Relaxed structures: Fm-3m Mg2Ge(110) on C2/m SrBi2O4(100)

3 cells of Mg2Ge(110) on 3 of SrBi2O4(100), with [1-1-2] along [011]; the film is strained by −3.3% and −4.8% in the plane and +2.0% along its normal. The learned potential PET-MAD placed the film on the substrate, for up to three pairs of terminations. DFT then relaxed up to 6 Å on each side of the interface, with the rest of the substrate held and the rest of the film rigid, and the same atoms of each slab alone.

The interface (24 Bi, 30 Ge, 60 Mg, 48 O and 12 Sr atoms), relaxed in r2SCAN+rVV10:
174
Lattice="4.3374 6.0357 0 -8.6748 6.0357 0 0 0 53.76" pbc="T T F"
Bi -2.168 3.102 7.063
Bi 2.169 3.102 7.063
Bi -2.168 9.137 7.063
O -4.334 3.734 7.36
O 0.003 3.734 7.36
O -6.504 5.21 7.407
O -2.167 5.21 7.407
O 2.171 5.21 7.407
O -4.334 9.77 7.36
Bi -4.338 5.894 7.488
Bi -0.001 5.894 7.488
Bi -4.338 11.93 7.488
O -2.166 2.382 8.957
O -6.504 8.418 8.957
O -2.166 8.418 8.957
O -4.337 5.843 9.502
O 0.001 5.843 9.502
O -4.337 11.879 9.502
Sr -4.336 3.428 10.121
Sr 0.001 3.428 10.121
Sr -4.336 9.464 10.121
Sr -6.505 6.593 10.643
Sr -2.167 6.593 10.643
Sr 2.17 6.593 10.643
O -2.169 4.189 11.271
O 2.169 4.189 11.271
O -2.169 10.224 11.271
O 0 1.597 11.811
O -4.337 7.633 11.811
O 0 7.633 11.811
Bi -2.169 4.112 13.286
Bi 2.169 4.112 13.286
Bi -2.169 10.148 13.286
O -4.337 4.797 13.432
O 0 4.797 13.432
O -6.506 6.28 13.438
O -2.169 6.28 13.438
O 2.169 6.28 13.438
O -4.337 10.832 13.432
Bi 0 0.891 13.725
Bi -4.337 6.927 13.725
Bi 0 6.927 13.725
Bi -4.337 3.786 16.613
Bi 0 3.786 16.613
Bi -4.337 9.822 16.613
O -2.169 4.433 16.9
O 2.169 4.433 16.9
O -4.337 5.916 16.906
O 0 5.916 16.906
O -2.169 10.468 16.9
O -4.337 11.951 16.906
Bi -6.506 6.6 17.053
Bi -2.169 6.6 17.053
Bi 2.169 6.6 17.053
O -4.337 3.08 18.528
O 0 3.08 18.528
O -4.337 9.115 18.528
O -2.174 6.464 19.047
O 2.163 6.549 19.076
O -6.513 6.604 19.08
Sr -2.199 4.075 19.711
Sr 2.141 4.145 19.684
Sr -2.11 10.158 19.664
Sr -0.009 1.159 20.155
Sr -4.286 7.248 20.237
Sr -0.069 7.23 20.172
O -4.346 4.884 20.804
O -4.212 10.898 20.755
O -0.073 4.873 20.946
O -2.197 8.3 21.289
O -2.761 2.47 21.609
O -5.993 8.725 21.739
O 2.292 5.469 22.393
O 0.02 1.883 22.544
Bi -4.691 10.212 22.602
Bi -4.025 4.532 22.813
Bi 0.276 4.454 22.931
O -4.2 6.786 22.872
O -1.927 5.364 23.237
Bi -1.951 1.493 23.268
Bi -6.531 7.155 23.329
Bi -2.224 7.589 23.261
O 0.229 6.246 24.534
O -5.688 4.678 24.69
Mg -1.422 5.586 25.313
Mg -2.703 10.05 25.867
Ge 3.679 5.388 26.043
Mg -5.648 8.809 25.979
Mg -4.353 4.917 26.059
Mg 1.278 6.728 26.077
Mg 0.074 1.861 26.168
Ge -2.156 3.248 26.153
Ge -3.375 7.418 26.18
Mg -0.693 3.912 28.333
Ge 1.571 2.377 28.379
Mg -3.46 2.868 28.43
Ge -5.651 4.397 28.435
Mg 2.335 4.92 28.381
Mg -7.866 5.837 28.359
Mg -4.862 6.942 28.4
Mg -2.024 7.872 28.37
Ge 0.13 6.377 28.489
Mg 0.139 1.89 30.676
Mg -4.232 4.874 30.72
Ge 3.749 5.386 30.735
Mg -1.297 5.902 30.71
Mg 1.553 6.869 30.732
Ge -3.488 7.405 30.749
Mg -5.68 8.894 30.707
Mg -2.734 9.932 30.696
Ge -2.046 3.372 30.752
Ge 1.562 2.364 33.019
Mg -3.481 2.878 33.018
Mg -0.627 3.861 33.018
Ge -5.667 4.376 33.019
Mg 2.303 4.89 33.018
Mg -7.856 5.873 33.018
Ge 0.116 6.388 33.019
Mg -4.926 6.902 33.018
Mg -2.073 7.885 33.018
Mg 0.134 1.873 35.305
Ge -2.052 3.37 35.305
Mg -4.241 4.867 35.305
Ge 3.731 5.382 35.305
Mg -1.312 5.896 35.305
Mg 1.542 6.879 35.305
Ge -3.498 7.394 35.305
Mg -5.687 8.891 35.305
Mg -2.758 9.92 35.305
Ge 1.562 2.364 37.592
Mg -3.481 2.878 37.592
Mg -0.627 3.861 37.592
Ge -5.667 4.376 37.592
Mg 2.303 4.89 37.592
Mg -7.856 5.873 37.592
Ge 0.116 6.388 37.592
Mg -4.926 6.902 37.592
Mg -2.073 7.885 37.592
Mg 0.134 1.873 39.878
Ge -2.052 3.37 39.878
Mg -4.241 4.867 39.878
Ge 3.731 5.382 39.878
Mg -1.312 5.896 39.878
Mg 1.542 6.879 39.878
Ge -3.498 7.394 39.878
Mg -5.687 8.891 39.878
Mg -2.758 9.92 39.878
Ge 1.562 2.364 42.165
Mg -3.481 2.878 42.165
Mg -0.627 3.861 42.165
Ge -5.667 4.376 42.165
Mg 2.303 4.89 42.165
Mg -7.856 5.873 42.165
Ge 0.116 6.388 42.165
Mg -4.926 6.902 42.165
Mg -2.073 7.885 42.165
Mg 0.157 1.875 44.476
Ge -2.053 3.366 44.494
Mg -4.264 4.855 44.477
Ge 3.73 5.378 44.494
Mg -1.289 5.899 44.476
Mg 1.519 6.867 44.477
Ge -3.499 7.39 44.494
Mg -5.71 8.879 44.477
Mg -2.735 9.923 44.476
Mg -3.568 2.85 46.693
Mg -0.532 3.879 46.686
Mg 2.216 4.862 46.693
Mg -7.761 5.891 46.686
Mg -5.013 6.874 46.693
Mg -1.978 7.903 46.686
Ge 1.565 2.358 46.785
Ge -5.664 4.37 46.785
Ge 0.119 6.382 46.785

The strained slab of Fm-3m Mg2Ge(110) alone (30 Ge and 60 Mg atoms), relaxed in r2SCAN+rVV10:
90
Lattice="4.3374 6.0357 0 -8.6748 6.0357 0 0 0 34.56" pbc="T T F"
Ge -2.059 3.356 6.922
Ge 3.724 5.368 6.922
Ge -3.505 7.38 6.922
Mg 0.039 1.835 7.035
Mg -4.158 4.878 7.035
Mg -1.407 5.859 7.034
Mg 1.626 6.89 7.034
Mg -5.603 8.902 7.034
Mg -2.853 9.882 7.035
Ge 1.555 2.352 9.235
Ge -5.674 4.364 9.235
Ge 0.109 6.376 9.234
Mg -3.462 2.877 9.257
Mg -0.658 3.84 9.257
Mg 2.321 4.889 9.257
Mg -7.887 5.851 9.257
Mg -4.908 6.901 9.257
Mg -2.104 7.863 9.257
Mg 0.12 1.866 11.557
Ge -2.061 3.362 11.57
Mg -4.242 4.857 11.556
Ge 3.722 5.374 11.57
Mg -1.325 5.89 11.557
Mg 1.542 6.869 11.556
Ge -3.507 7.386 11.57
Mg -5.687 8.881 11.556
Mg -2.771 9.914 11.557
Ge 1.553 2.36 13.843
Mg -3.49 2.874 13.843
Mg -0.636 3.857 13.843
Ge -5.676 4.372 13.843
Mg 2.294 4.886 13.843
Mg -7.865 5.869 13.843
Ge 0.107 6.384 13.843
Mg -4.936 6.898 13.843
Mg -2.082 7.881 13.843
Mg 0.125 1.868 16.13
Ge -2.061 3.366 16.13
Mg -4.25 4.863 16.13
Ge 3.722 5.378 16.13
Mg -1.321 5.892 16.13
Mg 1.533 6.875 16.13
Ge -3.507 7.39 16.13
Mg -5.696 8.886 16.13
Mg -2.767 9.916 16.13
Ge 1.553 2.36 18.416
Mg -3.49 2.874 18.416
Mg -0.636 3.857 18.416
Ge -5.676 4.372 18.416
Mg 2.294 4.886 18.416
Mg -7.865 5.869 18.416
Ge 0.107 6.384 18.416
Mg -4.936 6.898 18.416
Mg -2.082 7.881 18.416
Mg 0.125 1.868 20.703
Ge -2.061 3.366 20.703
Mg -4.25 4.863 20.703
Ge 3.722 5.378 20.703
Mg -1.321 5.892 20.703
Mg 1.533 6.875 20.703
Ge -3.507 7.39 20.703
Mg -5.696 8.886 20.703
Mg -2.767 9.916 20.703
Ge 1.553 2.36 22.989
Mg -3.49 2.874 22.989
Mg -0.636 3.857 22.989
Ge -5.676 4.372 22.989
Mg 2.294 4.886 22.989
Mg -7.865 5.869 22.989
Ge 0.107 6.384 22.989
Mg -4.936 6.898 22.989
Mg -2.082 7.881 22.989
Mg 0.148 1.871 25.3
Ge -2.062 3.362 25.319
Mg -4.273 4.851 25.301
Ge 3.721 5.374 25.319
Mg -1.298 5.895 25.3
Mg 1.51 6.863 25.301
Ge -3.508 7.386 25.319
Mg -5.719 8.874 25.301
Mg -2.744 9.919 25.3
Mg -3.577 2.846 27.517
Mg -0.541 3.875 27.511
Mg 2.207 4.858 27.517
Mg -7.77 5.887 27.511
Mg -5.022 6.87 27.517
Mg -1.987 7.899 27.511
Ge 1.556 2.354 27.61
Ge -5.673 4.366 27.61
Ge 0.11 6.378 27.61
